Relaxed crystal structures

CaSO4 (P3121), relaxed in r2SCAN:
{"group": "P3_121", "cell": {"a": 4.69, "c": 11.839}, "sites": [["Ca", "3a", 0.4223, 0, "1/3"], ["S", "3b", 0.2726, 0, "5/6"], ["O", "6c", 0.5375, 0.5608, 0.3974], ["O", "6c", 0.2372, 0.2971, 0.8303]]}

CaSO4 (P-3), relaxed in r2SCAN:
{"group": "P-3", "cell": {"a": 5.932, "c": 6.619}, "sites": [["Ca", "2d", "1/3", "2/3", 0.8329], ["S", "2d", "1/3", "2/3", 0.271], ["O", "2d", "1/3", "2/3", 0.4903], ["O", "6g", 0.5607, 0.6579, 0.1856]]}

CaSO4 (I-4), relaxed in r2SCAN:
{"group": "I-4", "cell": {"a": 5.857, "c": 4.427}, "sites": [["Ca", "2c", 0, 0.5, 0.25], ["S", "2a", 0, 0, 0], ["O", "8g", 0.1646, 0.1299, 0.1872]]}

CaSO4 (Cm), relaxed in r2SCAN:
{"group": "Cm", "cell": {"a": 9.158, "b": 6.005, "c": 4.683, "beta": 115.71}, "sites": [["Ca", "2a", 0, 0, 0], ["S", "2a", 0.2653, 0, 0.6637], ["O", "2a", 0.0892, 0, 0.5992], ["O", "2a", 0.2678, 0, 0.3515], ["O", "4b", 0.344, 0.2006, 0.8441]]}

CaSO4 (P-6), relaxed in r2SCAN:
{"group": "P-6", "cell": {"a": 4.75, "c": 3.741}, "sites": [["Ca", "1f", "2/3", "1/3", 0.5], ["S", "1a", 0, 0, 0], ["O", "1b", 0, 0, 0.5], ["O", "3j", 0.3242, 0.0282, 0]]}

CaSO4 (R3m), relaxed in r2SCAN:
{"group": "R3m", "cell": {"a": 5.103, "c": 13.762}, "sites": [["Ca", "3a", 0, 0, 0], ["S", "3a", 0, 0, 0.2663], ["O", "3a", 0, 0, 0.1587], ["O", "9b", 0.157, 0.843, 0.3028]]}
